Relaxed structures: P6/mmm LaGa2(10-11) on Fm-3m NaF(100)

4 cells of LaGa2(10-11) on 10 of NaF(100), with [2-1-1-3] along [011]; the film is strained by +4.2% and −0.1% in the plane and −1.2% along its normal. The learned potential PET-MAD placed the film on the substrate, for up to three pairs of terminations. DFT then relaxed up to 6 Å on each side of the interface, with the rest of the substrate held and the rest of the film rigid, and the same atoms of each slab alone.

The interface (80 F, 40 Ga, 20 La and 80 Na atoms), relaxed in r2SCAN+rVV10:
220
Lattice="6.4288 0 0 0 16.0719 0 0 0 44.8" pbc="T T F"
Na 1.608 1.605 7.107
Na 4.822 1.605 7.107
F 0.002 3.213 7.071
F 3.216 3.213 7.071
Na 1.608 4.819 7.107
Na 4.822 4.819 7.107
F 0.002 6.427 7.071
F 3.216 6.427 7.071
Na 1.608 8.033 7.107
Na 4.822 8.033 7.107
F 0.002 9.641 7.071
F 3.216 9.641 7.071
Na 1.608 11.248 7.107
Na 4.822 11.248 7.107
F 0.002 12.856 7.071
F 3.216 12.856 7.071
Na 1.608 14.462 7.107
Na 4.822 14.462 7.107
F 0.002 16.07 7.071
F 3.216 16.07 7.071
Na 0.006 0.003 9.381
Na 3.22 0.003 9.381
F 1.615 1.611 9.387
F 4.829 1.611 9.387
Na 0.006 3.217 9.381
Na 3.22 3.217 9.381
F 1.615 4.825 9.387
F 4.829 4.825 9.387
Na 0.006 6.432 9.381
Na 3.22 6.432 9.381
F 1.615 8.04 9.387
F 4.829 8.04 9.387
Na 0.006 9.646 9.381
Na 3.22 9.646 9.381
F 1.615 11.254 9.387
F 4.829 11.254 9.387
Na 0.006 12.86 9.381
Na 3.22 12.86 9.381
F 1.615 14.468 9.387
F 4.829 14.468 9.387
F 0 0 11.676
F 3.214 0 11.676
Na 1.607 1.607 11.676
Na 4.822 1.607 11.676
F 0 3.214 11.676
F 3.214 3.214 11.676
Na 1.607 4.822 11.676
Na 4.822 4.822 11.676
F 0 6.429 11.676
F 3.214 6.429 11.676
Na 1.607 8.036 11.676
Na 4.822 8.036 11.676
F 0 9.643 11.676
F 3.214 9.643 11.676
Na 1.607 11.25 11.676
Na 4.822 11.25 11.676
F 0 12.857 11.676
F 3.214 12.857 11.676
Na 1.607 14.465 11.676
Na 4.822 14.465 11.676
Na 0 0 13.948
Na 3.214 0 13.948
F 1.607 1.607 13.948
F 4.822 1.607 13.948
Na 0 3.214 13.948
Na 3.214 3.214 13.948
F 1.607 4.822 13.948
F 4.822 4.822 13.948
Na 0 6.429 13.948
Na 3.214 6.429 13.948
F 1.607 8.036 13.948
F 4.822 8.036 13.948
Na 0 9.643 13.948
Na 3.214 9.643 13.948
F 1.607 11.25 13.948
F 4.822 11.25 13.948
Na 0 12.857 13.948
Na 3.214 12.857 13.948
F 1.607 14.465 13.948
F 4.822 14.465 13.948
F 0 0 16.221
F 3.214 0 16.221
Na 1.607 1.607 16.221
Na 4.822 1.607 16.221
F 0 3.214 16.221
F 3.214 3.214 16.221
Na 1.607 4.822 16.221
Na 4.822 4.822 16.221
F 0 6.429 16.221
F 3.214 6.429 16.221
Na 1.607 8.036 16.221
Na 4.822 8.036 16.221
F 0 9.643 16.221
F 3.214 9.643 16.221
Na 1.607 11.25 16.221
Na 4.822 11.25 16.221
F 0 12.857 16.221
F 3.214 12.857 16.221
Na 1.607 14.465 16.221
Na 4.822 14.465 16.221
Na 0.008 0.01 18.531
Na 3.206 0.01 18.531
F 4.82 1.606 18.546
Na 0 3.213 18.549
Na 3.212 3.217 18.548
F 1.603 4.823 18.541
F 4.821 4.809 18.541
Na 3.22 6.42 18.529
Na 6.418 6.423 18.526
F 1.605 8.011 18.494
F 4.82 8.023 18.498
Na 0 9.641 18.476
Na 3.211 9.631 18.492
F 1.614 11.248 18.473
F 4.812 11.254 18.465
Na 0.001 12.857 18.479
Na 3.211 12.867 18.489
F 1.606 14.481 18.499
F 4.821 14.489 18.496
F 1.608 1.618 18.551
F 6.419 9.638 20.706
Na 1.635 11.241 20.735
Na 4.786 11.249 20.707
F 0.01 12.866 20.714
Na 4.824 1.593 20.849
Na 1.576 4.849 20.843
Na 1.594 8.025 20.759
Na 4.83 8.064 20.78
F 3.22 9.604 20.762
F 3.194 12.888 20.762
Na 1.603 14.439 20.774
Na 4.818 14.467 20.751
Na 1.613 1.624 20.884
F 3.211 3.229 20.888
F 6.423 3.209 20.902
Na 4.831 4.815 20.854
F 3.263 6.436 20.873
F 6.366 6.44 20.866
F 0.057 16.067 20.884
F 3.166 16.061 20.887
F 1.589 8.119 22.928
Na 0.097 9.745 22.941
F 4.8 11.151 22.865
F 1.588 11.333 22.927
F 4.841 14.382 22.913
F 4.818 1.64 23.026
F 1.559 4.828 23.013
Na 6.302 12.737 22.957
Na 3.176 3.233 23.241
Na 3.075 6.555 23.167
Na 3.258 12.785 23.2
Na 3.137 9.737 23.262
Na 3.391 15.953 23.268
Na 6.396 16.005 23.255
Na 6.393 3.192 23.447
Na 0.1 6.501 23.527
F 1.787 1.42 23.662
F 4.589 5.016 23.797
F 5.057 8.322 23.787
F 1.421 14.181 23.771
Ga 2.418 8.073 26.102
Ga 4.298 12.12 26.128
Ga 5.626 0.128 26.154
Ga 0.987 4.125 26.186
La 5.339 9.189 26.178
La 0.783 13.497 26.16
La 2.128 1.31 26.256
La 3.954 5.28 26.277
Ga 2.371 10.502 26.782
Ga 3.917 14.531 26.793
Ga 5.546 2.495 26.869
Ga 0.673 6.483 26.85
Ga 0.58 11.105 28.51
Ga 3.807 3.053 28.624
Ga 5.409 7.07 28.639
Ga 2.22 15.1 28.618
La 5.499 0.165 29.241
La 2.273 8.203 29.219
La 3.879 12.225 29.217
La 0.673 4.195 29.262
Ga 2.393 1.276 29.666
Ga 4.004 5.292 29.685
Ga 5.622 9.33 29.65
Ga 0.794 13.315 29.655
Ga 0.836 1.828 31.528
Ga 2.444 5.846 31.528
Ga 4.051 9.864 31.528
Ga 5.658 13.882 31.528
La 4.072 2.974 31.998
La 5.679 6.992 31.998
La 0.857 11.01 31.998
La 2.465 15.028 31.998
Ga 5.701 0.105 32.47
Ga 0.879 4.123 32.47
Ga 2.486 8.141 32.47
Ga 4.093 12.159 32.47
Ga 4.173 0.651 34.373
Ga 5.781 4.669 34.373
Ga 0.959 8.687 34.373
Ga 2.566 12.705 34.373
La 0.971 1.784 34.696
La 2.578 5.803 34.696
La 4.185 9.82 34.696
La 5.792 13.838 34.696
Ga 4.199 2.957 35.344
Ga 5.806 6.975 35.344
Ga 0.984 10.993 35.344
Ga 2.591 15.011 35.344
Ga 2.478 3.519 37.176
Ga 4.085 7.537 37.176
Ga 5.692 11.555 37.176
Ga 0.871 15.573 37.176
La 4.166 0.678 37.557
La 5.773 4.696 37.557
La 0.951 8.714 37.557
La 2.559 12.732 37.557
Ga 0.641 1.904 37.83
Ga 2.248 5.922 37.83
Ga 3.855 9.94 37.83
Ga 5.463 13.958 37.83

The strained slab of P6/mmm LaGa2(10-11) alone (40 Ga and 20 La atoms), relaxed in r2SCAN+rVV10:
60
Lattice="6.4288 0 0 0 16.0719 0 0 0 25.6" pbc="T T F"
Ga 5.649 0.125 6.875
Ga 0.827 4.144 6.875
Ga 2.434 8.161 6.875
Ga 4.043 12.18 6.875
La 2.164 1.332 7.147
La 3.773 5.351 7.146
La 5.378 9.368 7.147
La 0.557 13.386 7.147
Ga 5.473 2.506 7.625
Ga 0.65 6.525 7.623
Ga 2.261 10.542 7.627
Ga 3.866 14.56 7.625
Ga 3.787 3.07 9.445
Ga 5.393 7.088 9.444
Ga 0.571 11.107 9.443
Ga 2.179 15.124 9.445
La 5.436 0.196 10.019
La 0.615 4.214 10.019
La 2.221 8.233 10.019
La 3.829 12.25 10.019
Ga 2.31 1.319 10.461
Ga 3.917 5.337 10.461
Ga 5.526 9.354 10.463
Ga 0.704 13.372 10.462
Ga 0.766 1.86 12.337
Ga 2.373 5.878 12.337
Ga 3.981 9.896 12.337
Ga 5.588 13.914 12.337
La 4.002 3.006 12.806
La 5.609 7.024 12.806
La 0.787 11.042 12.806
La 2.395 15.06 12.806
Ga 5.631 0.137 13.278
Ga 0.809 4.155 13.278
Ga 2.416 8.173 13.278
Ga 4.024 12.191 13.278
Ga 4.103 0.683 15.181
Ga 5.711 4.701 15.181
Ga 0.889 8.719 15.181
Ga 2.496 12.737 15.181
La 0.901 1.817 15.504
La 2.508 5.835 15.504
La 4.115 9.853 15.504
La 5.722 13.871 15.504
Ga 4.129 2.989 16.152
Ga 5.736 7.007 16.152
Ga 0.914 11.025 16.152
Ga 2.521 15.043 16.152
Ga 2.408 3.551 17.984
Ga 4.015 7.569 17.984
Ga 5.622 11.587 17.984
Ga 0.8 15.605 17.984
La 4.096 0.71 18.366
La 5.703 4.728 18.366
La 0.881 8.746 18.366
La 2.489 12.764 18.366
Ga 0.571 1.936 18.638
Ga 2.178 5.954 18.638
Ga 3.785 9.972 18.638
Ga 5.393 13.99 18.638
